Relaxed structures: Fm-3m Al(100) on Fm-3m K2S(111)

15 cells of Al(100) on 5 of K2S(111), with [01-2] along [1-21]; the film is strained by +1.4% and −2.4% in the plane and +0.8% along its normal. The learned potential PET-MAD placed the film on the substrate, for up to three pairs of terminations. DFT then relaxed up to 6 Å on each side of the interface, with the rest of the substrate held and the rest of the film rigid, and the same atoms of each slab alone.

The interface (Al90K50S25), relaxed in r2SCAN+rVV10:
165
Lattice="0 9.0208 0 -13.0204 -4.5104 0 0 0 46.08" pbc="T T F"
K -10.413 -3.002 6.703
K -13.017 1.509 6.703
K -7.809 1.509 6.703
K -2.6 1.509 6.703
K -5.205 6.019 6.703
S -13.014 -1.498 7.755
S -7.806 -1.498 7.755
S -10.41 3.012 7.755
S -5.202 3.012 7.755
S -2.598 7.523 7.755
K -13.01 -4.501 8.836
K -10.406 0.009 8.836
K -5.197 0.009 8.836
K -7.801 4.52 8.836
K -2.593 4.52 8.836
K -7.817 -1.505 10.956
K -10.421 3.005 10.956
K -5.213 3.005 10.956
K -0.004 3.005 10.956
K -2.608 7.516 10.956
S -10.416 0 11.998
S -5.208 0 11.998
S 0 0 11.998
S -7.812 4.51 11.998
S -2.604 4.51 11.998
K -10.416 -3.007 13.061
K -7.812 1.503 13.061
K -2.604 1.504 13.061
K -5.208 6.014 13.061
K 0 6.014 13.061
K -10.416 0 15.187
K -5.208 0 15.187
K 0 0 15.187
K -7.812 4.51 15.187
K -2.604 4.51 15.187
S -10.416 -3.007 16.25
S -7.812 1.503 16.25
S -2.604 1.504 16.25
S -5.208 6.014 16.25
S 0 6.014 16.25
K -7.812 -1.503 17.313
K -10.416 3.007 17.313
K -5.208 3.007 17.313
K 0 3.007 17.313
K -2.604 7.517 17.313
K -10.416 -3.007 19.439
K -7.812 1.503 19.439
K -2.604 1.504 19.439
K -5.208 6.014 19.439
K 0 6.014 19.439
S -7.812 -1.503 20.503
S -10.416 3.007 20.503
S -5.208 3.007 20.503
S 0 3.007 20.503
S -2.604 7.517 20.503
K -10.416 -0.001 21.588
K -5.205 0.001 21.581
K 0 0.002 21.576
K -7.81 4.509 21.578
K -2.604 4.512 21.58
K -7.806 -1.491 23.722
K -10.416 3.017 23.72
K -5.203 3.012 23.722
K -0.002 3.021 23.727
K -2.606 7.532 23.721
S -13.017 -4.498 24.768
S -10.417 0.01 24.804
S -5.203 0.01 24.78
S -7.812 4.519 24.775
S -2.604 4.523 24.781
K -10.403 -2.999 25.846
K -7.817 1.511 25.86
K -2.592 1.515 25.874
K -5.203 6.007 25.859
K -0.009 6.052 25.859
Al -10.351 -0.262 29.081
Al -7.746 -1.18 29.177
Al -1.669 -0.282 29.178
Al -4.281 0.628 29.169
Al -9.485 2.441 29.201
Al -0.799 2.43 29.204
Al -12.082 3.347 29.188
Al -3.406 3.344 29.169
Al -6.01 4.229 29.204
Al -8.607 5.133 29.157
Al -2.539 6.04 29.163
Al -11.216 -2.968 29.272
Al -12.952 0.622 29.271
Al -6.873 1.53 29.274
Al -5.14 6.954 29.269
Al -12.962 -3.885 31.247
Al -9.473 -2.067 31.241
Al -3.397 -1.17 31.248
Al -8.627 0.62 31.238
Al -11.211 1.536 31.244
Al -2.539 1.531 31.239
Al -7.747 3.339 31.25
Al -10.346 4.238 31.248
Al -1.678 4.232 31.245
Al -4.27 5.14 31.247
Al -6.886 6.037 31.246
Al -0.802 6.946 31.245
Al -12.077 -1.169 31.25
Al -6.01 -0.272 31.254
Al -5.132 2.439 31.251
Al -11.217 -2.98 33.271
Al -7.744 -1.174 33.273
Al -10.35 -0.273 33.269
Al -1.668 -0.269 33.271
Al -12.954 0.633 33.271
Al -4.274 0.628 33.27
Al -6.879 1.535 33.271
Al -9.48 2.433 33.273
Al -0.8 2.436 33.27
Al -12.084 3.333 33.269
Al -3.403 3.334 33.273
Al -6.009 4.238 33.27
Al -8.615 5.145 33.27
Al -2.537 6.044 33.27
Al -5.14 6.942 33.272
Al -12.953 -3.88 35.27
Al -9.481 -2.076 35.27
Al -12.085 -1.174 35.27
Al -3.405 -1.174 35.27
Al -6.009 -0.272 35.27
Al -8.613 0.63 35.27
Al -11.217 1.532 35.27
Al -2.537 1.532 35.27
Al -5.141 2.434 35.27
Al -7.745 3.336 35.27
Al -10.349 4.239 35.27
Al -1.669 4.239 35.27
Al -4.273 5.141 35.27
Al -6.877 6.043 35.27
Al -0.801 6.945 35.27
Al -11.218 -2.976 37.292
Al -7.746 -1.172 37.292
Al -10.35 -0.27 37.292
Al -1.67 -0.27 37.292
Al -12.954 0.632 37.292
Al -4.274 0.632 37.292
Al -6.878 1.534 37.292
Al -9.482 2.437 37.292
Al -0.801 2.437 37.292
Al -12.086 3.339 37.292
Al -3.406 3.339 37.292
Al -6.01 4.241 37.292
Al -8.614 5.143 37.292
Al -2.538 6.045 37.292
Al -5.142 6.947 37.292
Al -12.954 -3.88 39.331
Al -9.482 -2.076 39.331
Al -12.086 -1.174 39.331
Al -3.406 -1.174 39.331
Al -6.01 -0.272 39.331
Al -8.614 0.63 39.331
Al -11.218 1.532 39.331
Al -2.538 1.532 39.331
Al -5.142 2.434 39.331
Al -7.746 3.336 39.331
Al -10.35 4.238 39.331
Al -1.67 4.238 39.331
Al -4.274 5.141 39.331
Al -6.878 6.043 39.331
Al -0.802 6.945 39.331

The strained slab of Fm-3m Al(100) alone (Al90), relaxed in r2SCAN+rVV10:
90
Lattice="0 9.0208 0 -13.0204 -4.5104 0 0 0 24" pbc="T T F"
Al -11.217 -2.979 6.939
Al -7.745 -1.175 6.939
Al -10.349 -0.273 6.939
Al -1.669 -0.273 6.939
Al -12.953 0.63 6.939
Al -4.273 0.63 6.939
Al -6.877 1.532 6.939
Al -9.481 2.434 6.939
Al -0.801 2.434 6.939
Al -12.085 3.336 6.939
Al -3.405 3.336 6.939
Al -6.009 4.238 6.939
Al -8.613 5.14 6.939
Al -2.537 6.042 6.939
Al -5.141 6.944 6.939
Al -12.953 -3.881 8.983
Al -9.481 -2.077 8.983
Al -12.085 -1.175 8.983
Al -3.405 -1.175 8.983
Al -6.009 -0.273 8.983
Al -8.613 0.629 8.983
Al -11.217 1.532 8.983
Al -2.537 1.532 8.983
Al -5.141 2.434 8.983
Al -7.745 3.336 8.983
Al -10.349 4.238 8.983
Al -1.669 4.238 8.983
Al -4.273 5.14 8.983
Al -6.877 6.042 8.983
Al -0.801 6.944 8.983
Al -11.217 -2.979 11.011
Al -7.745 -1.175 11.011
Al -10.349 -0.273 11.011
Al -1.669 -0.273 11.011
Al -12.953 0.629 11.011
Al -4.273 0.629 11.011
Al -6.877 1.531 11.011
Al -9.481 2.433 11.011
Al -0.801 2.433 11.011
Al -12.085 3.335 11.011
Al -3.405 3.335 11.011
Al -6.009 4.237 11.011
Al -8.613 5.139 11.011
Al -2.537 6.042 11.011
Al -5.141 6.944 11.011
Al -12.953 -3.882 13.012
Al -9.481 -2.078 13.012
Al -12.085 -1.176 13.012
Al -3.405 -1.176 13.012
Al -6.009 -0.274 13.012
Al -8.613 0.628 13.012
Al -11.217 1.53 13.012
Al -2.537 1.53 13.012
Al -5.141 2.432 13.012
Al -7.745 3.335 13.012
Al -10.349 4.237 13.012
Al -1.669 4.237 13.012
Al -4.273 5.139 13.012
Al -6.877 6.041 13.012
Al -0.801 6.943 13.012
Al -11.218 -2.978 15.035
Al -7.745 -1.173 15.035
Al -10.35 -0.271 15.035
Al -1.669 -0.271 15.035
Al -12.954 0.631 15.035
Al -4.273 0.631 15.035
Al -6.877 1.533 15.035
Al -9.482 2.435 15.035
Al -0.801 2.435 15.035
Al -12.086 3.337 15.035
Al -3.405 3.337 15.035
Al -6.01 4.239 15.035
Al -8.614 5.141 15.035
Al -2.537 6.043 15.035
Al -5.141 6.945 15.035
Al -12.954 -3.882 17.073
Al -9.482 -2.078 17.073
Al -12.086 -1.176 17.073
Al -3.406 -1.176 17.073
Al -6.01 -0.274 17.073
Al -8.614 0.628 17.073
Al -11.218 1.53 17.073
Al -2.538 1.53 17.073
Al -5.142 2.432 17.073
Al -7.746 3.334 17.073
Al -10.35 4.237 17.073
Al -1.67 4.237 17.073
Al -4.274 5.139 17.073
Al -6.878 6.041 17.073
Al -0.802 6.943 17.073
